Relaxed surfaces of Yb4Ni2C5 (Pmm2)

Miller indices refer to the conventional cell with roughly a = 3.6 Å, b = 11.9 Å, c = 3.7 Å. A slab's termination, or an adsorbate's site, needn't be the most stable one. Unless it was free, the lattice is the bulk crystal's, which may come from another functional.

A (101) slab (15 C, 6 Ni and 12 Yb atoms, net moment 2.4 μB), relaxed in RPBE with the first 14 atoms held:
33
Lattice="5.2106 0 0 0 11.8456 0 0 0 21.7635" pbc="T T F"
Yb 2.566 0 6.468
Ni 0.014 1.237 6.488
Ni 0.014 10.609 6.488
C 0.699 3.13 7.153
Yb 3.428 3.568 7.168
Yb 3.428 8.277 7.168
C 0.699 8.716 7.153
Yb 0.773 5.923 7.287
C 3.31 5.923 7.378
C 1.352 2.068 7.654
C 1.352 9.778 7.654
Yb 0.016 0 9.015
Ni 2.581 1.353 8.975
Ni 2.581 10.492 8.975
C 3.458 3.086 9.743
C 3.458 8.759 9.743
Yb 0.853 3.51 9.822
C 0.794 5.923 9.776
Yb 3.419 5.923 9.777
Yb 0.853 8.336 9.822
C 3.881 1.948 10.356
C 3.881 9.897 10.356
Ni 0.023 1.372 11.596
Ni 0.023 10.474 11.596
Yb 2.686 0 11.734
Yb 0.853 5.923 12.248
C 3.365 5.923 12.151
C 0.821 3.158 12.466
Yb 3.502 3.564 12.457
Yb 3.502 8.281 12.457
C 0.821 8.687 12.466
C 1.537 2.058 12.618
C 1.537 9.787 12.618

A (101) slab (15 C, 6 Ni and 12 Yb atoms, net moment 2.5 μB), relaxed in RPBE with the first 19 atoms held:
33
Lattice="5.2106 0 0 0 11.8456 0 0 0 21.7635" pbc="T T F"
C 1.532 2.055 6.655
C 1.532 9.79 6.655
C 0.828 3.16 6.821
Yb 3.498 3.558 6.832
Yb 3.498 8.288 6.832
C 0.828 8.685 6.821
Yb 0.845 5.923 7.024
C 3.374 5.923 7.113
Yb 2.696 0 7.542
Ni 0.041 1.378 7.713
Ni 0.041 10.468 7.713
C 3.925 1.968 8.975
C 3.925 9.878 8.975
C 3.391 3.107 9.497
Yb 0.817 3.525 9.465
C 0.765 5.923 9.516
Yb 3.402 5.923 9.485
Yb 0.817 8.32 9.465
C 3.391 8.739 9.497
Yb 5.209 0 10.231
Ni 2.585 1.378 10.345
Ni 2.585 10.467 10.345
C 1.349 2.091 11.639
C 1.349 9.754 11.639
C 3.297 5.923 11.885
Yb 0.769 5.923 11.977
C 0.685 3.148 12.131
Yb 3.422 3.577 12.114
Yb 3.422 8.268 12.114
C 0.685 8.697 12.131
Yb 2.538 0 12.826
Ni 5.199 1.235 12.76
Ni 5.199 10.61 12.76

A (101) slab with H added as an adsorbate (15 C, 1 H, 6 Ni and 12 Yb atoms, net moment 2.9 μB), relaxed in RPBE with the first 14 atoms held:
34
Lattice="5.2106 0 0 0 11.8456 0 0 0 21.7635" pbc="T T F"
Yb 2.566 0 6.468
Ni 0.014 1.237 6.488
Ni 0.014 10.609 6.488
C 0.699 3.13 7.153
Yb 3.428 3.568 7.168
Yb 3.428 8.277 7.168
C 0.699 8.716 7.153
Yb 0.773 5.923 7.287
C 3.31 5.923 7.378
C 1.352 2.068 7.654
C 1.352 9.778 7.654
Yb 0.016 0 9.015
Ni 2.581 1.353 8.975
Ni 2.581 10.492 8.975
C 3.441 3.092 9.779
Yb 0.843 3.503 9.805
C 0.794 5.923 9.796
Yb 3.42 5.923 9.824
Yb 0.843 8.342 9.805
C 3.441 8.754 9.779
C 3.889 1.929 10.336
C 3.889 9.917 10.336
Ni 0.028 1.35 11.584
Ni 0.028 10.495 11.584
Yb 2.684 0 11.728
Yb 0.852 5.923 12.212
C 3.405 5.923 12.3
C 0.836 3.153 12.441
Yb 3.503 3.482 12.416
Yb 3.503 8.363 12.416
C 0.836 8.693 12.441
C 1.518 2.035 12.63
C 1.518 9.81 12.63
H 3.348 5.923 13.449

A (101) slab with OH added as an adsorbate (15 C, 1 H, 6 Ni, 1 O and 12 Yb atoms, net moment 2.4 μB), relaxed in RPBE with the first 14 atoms held:
35
Lattice="5.2106 0 0 0 11.8456 0 0 0 21.7635" pbc="T T F"
Yb 2.566 0 6.468
Ni 0.014 1.237 6.488
Ni 0.014 10.609 6.488
C 0.699 3.13 7.153
Yb 3.428 3.568 7.168
Yb 3.428 8.277 7.168
C 0.699 8.716 7.153
Yb 0.773 5.923 7.287
C 3.31 5.923 7.378
C 1.352 2.068 7.654
C 1.352 9.778 7.654
Yb 0.016 0 9.015
Ni 2.581 1.353 8.975
Ni 2.581 10.492 8.975
C 3.408 3.084 9.797
Yb 0.811 3.492 9.752
C 0.738 5.898 9.835
Yb 3.381 5.913 9.836
Yb 0.829 8.335 9.79
C 3.433 8.759 9.765
C 3.892 9.916 10.33
C 3.901 1.953 10.378
Ni 0.065 1.438 11.623
Ni 0.05 10.477 11.561
Yb 2.728 11.821 11.713
Yb 0.753 6.035 12.273
C 3.262 5.975 12.259
Yb 3.473 8.384 12.399
Yb 3.412 3.502 12.483
C 0.793 8.711 12.483
C 1.521 9.805 12.63
C 1.608 1.81 12.801
C 0.715 2.788 12.897
O 0.333 3.947 13.411
H 3.25 6.002 13.407

A (101) slab with OH added as an adsorbate (15 C, 1 H, 6 Ni, 1 O and 12 Yb atoms, net moment 1 μB), relaxed in RPBE with the first 14 atoms held:
35
Lattice="5.2106 0 0 0 11.8456 0 0 0 21.7635" pbc="T T F"
Yb 2.566 0 6.468
Ni 0.014 1.237 6.488
Ni 0.014 10.609 6.488
C 0.699 3.13 7.153
Yb 3.428 3.568 7.168
Yb 3.428 8.277 7.168
C 0.699 8.716 7.153
Yb 0.773 5.923 7.287
C 3.31 5.923 7.378
C 1.352 2.068 7.654
C 1.352 9.778 7.654
Yb 0.016 0 9.015
Ni 2.581 1.353 8.975
Ni 2.581 10.492 8.975
C 0.791 5.923 9.582
Yb 3.419 5.923 9.701
C 3.448 3.17 9.928
C 3.449 8.675 9.927
Yb 0.886 3.441 10.009
Yb 0.887 8.405 10.009
C 3.835 1.933 10.392
C 3.834 9.912 10.393
C 0.762 5.922 10.906
Ni 5.11 1.267 11.642
Ni 5.11 10.578 11.642
Yb 2.519 11.844 11.637
Yb 3.739 3.545 12.57
Yb 3.739 8.3 12.571
C 0.967 2.349 12.656
C 0.969 9.496 12.654
C 1.301 3.505 13.149
C 1.301 8.34 13.15
Yb 1.101 5.922 13.199
O 3.893 5.923 13.587
H 3.782 5.924 14.558

A (101) slab with C added as an adsorbate (16 C, 6 Ni and 12 Yb atoms, net moment 1.5 μB), relaxed in RPBE with the first 14 atoms held:
34
Lattice="5.2106 0 0 0 11.8456 0 0 0 21.7635" pbc="T T F"
Yb 2.566 0 6.468
Ni 0.014 1.237 6.488
Ni 0.014 10.609 6.488
C 0.699 3.13 7.153
Yb 3.428 3.568 7.168
Yb 3.428 8.277 7.168
C 0.699 8.716 7.153
Yb 0.773 5.923 7.287
C 3.31 5.923 7.378
C 1.352 2.068 7.654
C 1.352 9.778 7.654
Yb 0.016 0 9.015
Ni 2.581 1.353 8.975
Ni 2.581 10.492 8.975
C 0.782 5.905 9.576
Yb 3.402 5.933 9.768
Yb 0.869 8.407 9.93
C 3.43 8.663 9.862
C 3.353 3.102 9.96
Yb 0.791 3.463 10.106
C 3.909 9.864 10.32
C 3.846 1.915 10.436
C 0.788 6.023 10.884
Ni 0.009 10.54 11.539
Ni 5.165 1.217 11.621
Yb 2.648 11.681 11.601
Yb 3.637 8.439 12.579
C 1.043 9.47 12.614
Yb 3.292 3.239 12.704
C 1.439 1.331 12.843
C 0.832 2.521 13.004
C 0.561 3.811 13.145
Yb 0.889 6.059 13.205
C 1.249 8.45 13.381

A (101) slab (15 C, 6 Ni and 12 Yb atoms, net moment 2.1 μB), relaxed in RPBE with the first 19 atoms held:
33
Lattice="5.2106 0 0 0 11.8456 0 0 0 21.7635" pbc="T T F"
C 1.532 2.055 6.655
C 1.532 9.79 6.655
C 0.828 3.16 6.821
Yb 3.498 3.558 6.832
Yb 3.498 8.288 6.832
C 0.828 8.685 6.821
Yb 0.845 5.923 7.024
C 3.374 5.923 7.113
Yb 2.696 0 7.542
Ni 0.041 1.378 7.713
Ni 0.041 10.468 7.713
C 3.925 1.968 8.975
C 3.925 9.878 8.975
C 3.391 3.107 9.497
Yb 0.817 3.525 9.465
C 0.765 5.923 9.516
Yb 3.402 5.923 9.485
Yb 0.817 8.32 9.465
C 3.391 8.739 9.497
Ni 2.642 10.668 10.176
Yb 5.165 0.043 10.323
Ni 2.553 1.377 10.357
C 1.339 2.174 11.645
C 3.398 5.972 11.855
Yb 0.781 5.888 11.951
C 0.749 3.292 12.105
Yb 3.42 3.631 12.113
C 0.839 8.316 12.126
Yb 3.384 8.339 12.063
C 0.527 9.476 12.597
Ni 5.126 1.514 12.792
Yb 2.422 0.114 12.898
Ni 5.037 11.051 13.091

A (101) slab with N added as an adsorbate (15 C, 1 N, 6 Ni and 12 Yb atoms, net moment 1.9 μB), relaxed in RPBE with the first 14 atoms held:
34
Lattice="5.2106 0 0 0 11.8456 0 0 0 21.7635" pbc="T T F"
Yb 2.566 0 6.468
Ni 0.014 1.237 6.488
Ni 0.014 10.609 6.488
C 0.699 3.13 7.153
Yb 3.428 3.568 7.168
Yb 3.428 8.277 7.168
C 0.699 8.716 7.153
Yb 0.773 5.923 7.287
C 3.31 5.923 7.378
C 1.352 2.068 7.654
C 1.352 9.778 7.654
Yb 0.016 0 9.015
Ni 2.581 1.353 8.975
Ni 2.581 10.492 8.975
Yb 3.439 5.912 9.748
C 3.449 3.112 9.785
Yb 0.855 3.5 9.831
C 3.456 8.732 9.84
C 0.786 5.918 9.886
Yb 0.872 8.339 9.919
C 3.876 1.947 10.351
C 3.859 9.92 10.382
Yb 2.622 0.008 11.641
Ni 0.023 1.353 11.589
Ni 5.161 10.642 11.606
C 3.505 5.857 12.125
Yb 0.937 5.751 12.325
C 0.919 3.152 12.471
Yb 3.634 8.343 12.502
C 0.936 9.387 12.502
Yb 3.549 3.334 12.555
C 1.513 1.98 12.651
C 1.125 8.135 12.787
N 3.861 5.64 13.309

A (101) slab with N added as an adsorbate (15 C, 1 N, 6 Ni and 12 Yb atoms, net moment 1.2 μB), relaxed in RPBE with the first 14 atoms held:
34
Lattice="5.2106 0 0 0 11.8456 0 0 0 21.7635" pbc="T T F"
Yb 2.566 0 6.468
Ni 0.014 1.237 6.488
Ni 0.014 10.609 6.488
C 0.699 3.13 7.153
Yb 3.428 3.568 7.168
Yb 3.428 8.277 7.168
C 0.699 8.716 7.153
Yb 0.773 5.923 7.287
C 3.31 5.923 7.378
C 1.352 2.068 7.654
C 1.352 9.778 7.654
Yb 0.016 0 9.015
Ni 2.581 1.353 8.975
Ni 2.581 10.492 8.975
C 0.775 5.916 9.589
Yb 3.388 5.925 9.742
C 3.397 8.725 9.846
C 3.403 3.133 9.882
Yb 0.829 3.434 9.872
Yb 0.804 8.401 9.905
C 3.892 1.947 10.372
C 3.859 9.922 10.354
C 0.735 5.928 10.906
Ni 0.01 1.365 11.593
Ni 5.195 10.476 11.631
Yb 2.651 0.012 11.725
Yb 3.409 8.411 12.434
Yb 3.386 3.487 12.563
C 1.486 1.876 12.732
C 0.701 8.799 12.686
C 1.487 9.864 12.712
C 0.782 2.897 13.223
Yb 0.673 6.158 13.245
N 0.24 3.936 13.707

A (101) slab (15 C, 6 Ni and 12 Yb atoms, net moment 1.9 μB), relaxed in RPBE with the first 14 atoms held:
33
Lattice="5.2106 0 0 0 11.8456 0 0 0 21.7635" pbc="T T F"
Yb 2.566 0 6.468
Ni 0.014 1.237 6.488
Ni 0.014 10.609 6.488
C 0.699 3.13 7.153
Yb 3.428 3.568 7.168
Yb 3.428 8.277 7.168
C 0.699 8.716 7.153
Yb 0.773 5.923 7.287
C 3.31 5.923 7.378
C 1.352 2.068 7.654
C 1.352 9.778 7.654
Yb 0.016 0 9.015
Ni 2.581 1.353 8.975
Ni 2.581 10.492 8.975
C 3.461 3.085 9.735
Yb 0.855 3.503 9.813
C 0.835 5.926 9.773
Yb 3.455 5.91 9.78
C 3.459 8.751 9.804
Yb 0.872 8.345 9.901
C 3.867 1.947 10.363
C 3.85 9.918 10.389
Ni 0 1.38 11.606
Ni 5.139 10.631 11.601
Yb 2.606 0.014 11.663
C 3.529 5.845 12.138
Yb 0.919 5.787 12.274
C 0.865 3.151 12.499
Yb 3.529 3.506 12.48
Yb 3.583 8.2 12.501
C 0.923 9.407 12.53
C 1.528 2.02 12.636
C 1.062 8.163 12.853

A (101) slab (25 C, 10 Ni and 20 Yb atoms, net moment 5.5 μB), relaxed in r2SCAN with the first 16 atoms held:
55
Lattice="5.1053 0 0 0.0063 11.6301 0 0 0 26.7236" pbc="T T F"
C 3.853 1.923 11.448
C 3.859 9.708 11.449
Ni 0.062 1.331 12.723
Ni 0.068 10.3 12.724
Yb 2.659 0.001 12.766
C 0.849 3.067 13.485
Yb 3.425 3.456 13.507
Yb 0.865 5.818 13.499
C 3.405 5.818 13.487
Yb 3.43 8.179 13.51
C 0.854 8.566 13.487
C 1.379 1.924 13.999
C 1.384 9.71 14.001
Yb 0.184 0.002 15.317
Ni 2.693 1.333 15.274
Ni 2.698 10.302 15.275
Ni 5.104 1.207 7.744
Ni 5.109 10.425 7.744
Yb 2.505 11.629 7.674
Yb 3.35 3.52 8.343
Yb 3.354 8.111 8.342
C 0.674 3.101 8.367
C 0.675 8.531 8.369
Yb 0.758 5.815 8.543
C 3.253 5.816 8.602
C 1.33 2.039 8.837
C 1.336 9.591 8.837
Ni 2.565 1.35 10.098
Ni 2.571 10.28 10.098
Yb 0.025 0 10.224
C 3.349 3.062 10.912
C 3.357 8.568 10.913
Yb 0.824 3.453 10.978
C 0.779 5.816 10.984
Yb 3.357 5.817 10.979
Yb 0.828 8.18 10.979
C 3.512 3.066 16.029
C 0.941 5.815 15.991
Yb 3.498 5.815 16.01
C 3.511 8.566 16.027
Yb 0.964 3.44 16.058
Yb 0.967 8.192 16.056
C 3.972 1.922 16.597
C 3.977 9.707 16.596
Ni 0.215 1.337 17.816
Ni 0.218 10.294 17.813
Yb 2.831 0.003 17.973
Yb 1.012 5.817 18.428
C 3.507 5.816 18.358
C 1.002 3.107 18.617
C 1.005 8.531 18.613
Yb 3.601 3.495 18.661
Yb 3.602 8.14 18.66
C 1.689 2.006 18.83
C 1.693 9.632 18.833

A (101) slab (25 C, 10 Ni and 20 Yb atoms, net moment 5.5 μB), relaxed in r2SCAN with the first 22 atoms held:
55
Lattice="5.1053 0 0 0.0063 11.6301 0 0 0 27.2785" pbc="T T F"
Yb 2.659 0.001 12.004
Ni 0.062 1.331 11.961
Ni 0.068 10.3 11.962
C 0.849 3.067 12.723
Yb 3.425 3.456 12.745
Yb 0.865 5.818 12.738
C 3.405 5.818 12.725
Yb 3.43 8.179 12.748
C 0.854 8.566 12.726
C 1.379 1.924 13.238
C 1.384 9.71 13.239
Ni 2.693 1.333 14.513
Ni 2.698 10.302 14.513
Yb 0.184 0.002 14.556
C 3.479 3.069 15.274
Yb 0.95 3.457 15.297
C 0.93 5.819 15.277
Yb 3.496 5.819 15.289
Yb 0.955 8.18 15.299
C 3.485 8.567 15.277
C 4.009 1.925 15.789
C 4.015 9.711 15.79
C 0.734 3.141 7.617
Yb 3.384 3.498 7.64
Yb 3.386 8.134 7.641
C 0.734 8.491 7.618
Yb 0.783 5.815 7.78
C 3.275 5.817 7.842
C 1.301 2.127 8.16
C 1.304 9.504 8.162
Yb 0.018 0 9.383
Ni 2.508 1.346 9.351
Ni 2.512 10.284 9.353
C 3.356 3.053 10.151
C 0.785 5.815 10.224
Yb 3.368 5.817 10.22
C 3.362 8.579 10.153
Yb 0.826 3.466 10.263
Yb 0.83 8.166 10.265
C 3.855 1.895 10.657
C 3.861 9.737 10.658
Yb 2.802 0.002 17.049
Ni 0.189 1.367 17.138
Ni 0.197 10.267 17.139
C 3.51 5.818 17.635
Yb 0.985 5.817 17.688
C 0.969 3.149 17.795
C 0.975 8.482 17.8
Yb 3.559 3.486 17.929
Yb 3.564 8.15 17.932
C 1.495 2.119 18.459
C 1.501 9.514 18.46
Ni 2.719 1.168 19.433
Ni 2.721 10.472 19.429
Yb 0.296 0.004 19.658

A (111) slab (25 C, 10 Ni and 20 Yb atoms, net moment 6 μB), relaxed in r2SCAN with the first 18 atoms held:
55
Lattice="5.1053 0 0 2.4811 11.9054 0 0 0 27.1375" pbc="T T F"
Ni 2.537 1.303 11.489
C 6.334 9.758 12.04
C 3.324 2.835 12.605
Yb 0.794 3.209 12.71
C 3.853 1.608 12.863
Yb 3.34 5.518 13.209
C 5.88 5.521 13.197
Ni 2.543 10.063 13.412
Yb 5.905 7.822 13.725
Yb 5.14 11.354 13.738
C 3.329 8.205 13.786
Ni 5.168 0.757 13.981
C 3.859 9.212 14.532
C 0.849 2.289 15.097
Yb 3.425 2.664 15.202
C 1.379 1.062 15.355
C 3.405 4.975 15.689
Yb 5.971 4.973 15.701
C 3.2 4.008 7.633
Yb 5.859 4.352 7.723
C 3.787 2.913 7.944
Yb 3.257 6.595 8.365
C 5.751 6.555 8.418
Ni 2.531 11.29 8.602
Yb 2.504 0.63 8.748
Yb 5.852 8.871 8.663
C 3.19 9.251 8.764
Ni 4.986 1.864 8.919
C 3.821 10.21 9.445
C 0.716 3.377 10.084
C 1.226 2.148 10.341
Yb 3.302 3.771 10.288
Yb 5.838 6.07 10.748
C 3.271 6.071 10.756
Ni 5.057 10.62 10.826
Yb 0.028 0.005 11.248
Yb 3.315 8.38 11.253
C 5.84 8.764 11.262
Ni 5.158 9.511 15.925
Yb 3.428 7.281 16.225
Yb 2.652 10.802 16.202
C 5.966 7.648 16.267
Ni 2.668 0.218 16.546
C 6.437 8.62 17.087
C 3.466 1.797 17.598
Yb 0.929 2.11 17.768
C 3.964 0.619 17.987
Yb 3.47 4.437 18.046
C 5.986 4.451 17.988
Ni 2.669 8.928 18.412
Yb 5.254 10.195 18.749
Yb 6.063 6.654 18.78
C 3.451 7.053 18.814
Ni 2.556 11.368 18.762
C 4.16 8.064 19.27

A (010) slab (5 C, 2 Ni and 4 Yb atoms, net moment 2 μB), relaxed in r2SCAN with the first 3 atoms held:
11
Lattice="3.5545 0 0 0 3.6647 0 0 0 24.5081" pbc="T T F"
C 1.777 3.643 11.512
Ni 1.777 1.81 12.103
Yb 0 0.039 13.434
Yb 1.777 2.899 7.585
C 0 1.042 7.726
Yb 0 1.108 9.989
C 1.777 2.903 10.375
Ni 1.777 1.811 14.787
C 1.777 3.65 15.373
C 1.777 2.901 16.522
Yb 0 1.108 16.86

A (120) slab (40 C, 16 Ni and 32 Yb atoms, net moment 6.1 μB), relaxed in r2SCAN:
88
Lattice="3.6647 0 0 0.0176 27.2616 0 0 0 27.3713" pbc="T T F"
Yb 2.908 23.42 7.844
Yb 1.11 20.348 7.867
Yb 1.15 6.773 8.084
Ni 1.844 4.033 8.407
Ni 1.836 17.662 8.408
C 0.067 4.458 8.581
C 0.037 18.101 8.578
C 1.073 22.421 8.978
C 2.955 5.453 9.105
Yb 0.054 15.505 9.139
C 2.953 19.135 9.07
Yb 0.052 1.861 9.158
C 2.906 25.566 9.203
C 2.882 11.989 9.49
C 3.678 26.578 9.576
C 1.061 8.318 9.681
C 0.035 13.002 9.656
Ni 1.828 27.109 9.848
Ni 1.826 13.55 9.906
Yb 1.091 10.612 10.226
Yb 1.119 24.388 10.41
Yb 2.932 21.423 10.642
Yb 2.912 7.689 10.872
Yb 1.101 18.475 10.924
Yb 1.099 4.831 10.972
Ni 1.81 2.105 11.275
Ni 1.811 15.76 11.27
C 3.642 2.595 11.612
C 3.641 16.246 11.596
Yb 0.022 0.008 12.129
C 2.898 10.056 12.149
C 1.079 20.523 12.092
C 2.915 23.738 12.097
Yb 0.029 13.626 12.153
C 2.922 17.227 12.216
C 2.91 3.55 12.255
C 1.078 6.74 12.347
C 3.65 11.047 12.674
C 3.649 24.707 12.716
Ni 1.803 11.561 12.98
Ni 1.816 25.206 13.03
Yb 1.118 22.481 13.424
Yb 1.112 8.833 13.455
Yb 2.934 19.565 13.592
Yb 2.925 5.839 13.779
Yb 1.105 2.923 13.946
Yb 1.118 16.575 13.915
Ni 1.8 0.199 14.341
Ni 1.805 13.845 14.388
C 3.633 0.699 14.656
C 3.652 14.36 14.692
C 1.086 18.662 15.028
C 2.922 21.855 15.116
C 2.914 8.182 15.153
Yb 0.027 11.781 15.216
C 2.902 15.352 15.218
Yb 0.038 25.397 15.243
C 2.9 1.668 15.275
C 1.069 4.882 15.279
C 3.636 9.161 15.772
C 3.655 22.811 15.758
Ni 1.806 9.645 16.1
Ni 1.822 23.301 16.095
Yb 1.099 6.929 16.446
Yb 1.11 20.576 16.401
Yb 2.919 17.719 16.5
Yb 2.922 3.984 16.727
Yb 1.102 1.019 16.962
Yb 1.091 14.794 17.141
Ni 1.825 11.858 17.462
Ni 1.827 25.56 17.522
C 0.034 12.406 17.712
C 1.069 17.09 17.692
C 3.678 26.09 17.794
C 2.882 13.42 17.877
Yb 0.049 9.903 18.23
Yb 0.065 23.546 18.215
C 2.905 27.102 18.169
C 2.942 6.275 18.295
C 2.962 19.954 18.265
C 1.058 2.988 18.393
C 0.025 7.308 18.789
C 0.072 20.951 18.787
Ni 1.825 7.749 18.961
Ni 1.852 21.38 18.964
Yb 1.156 18.638 19.288
Yb 2.894 1.989 19.527
Yb 1.099 5.061 19.503
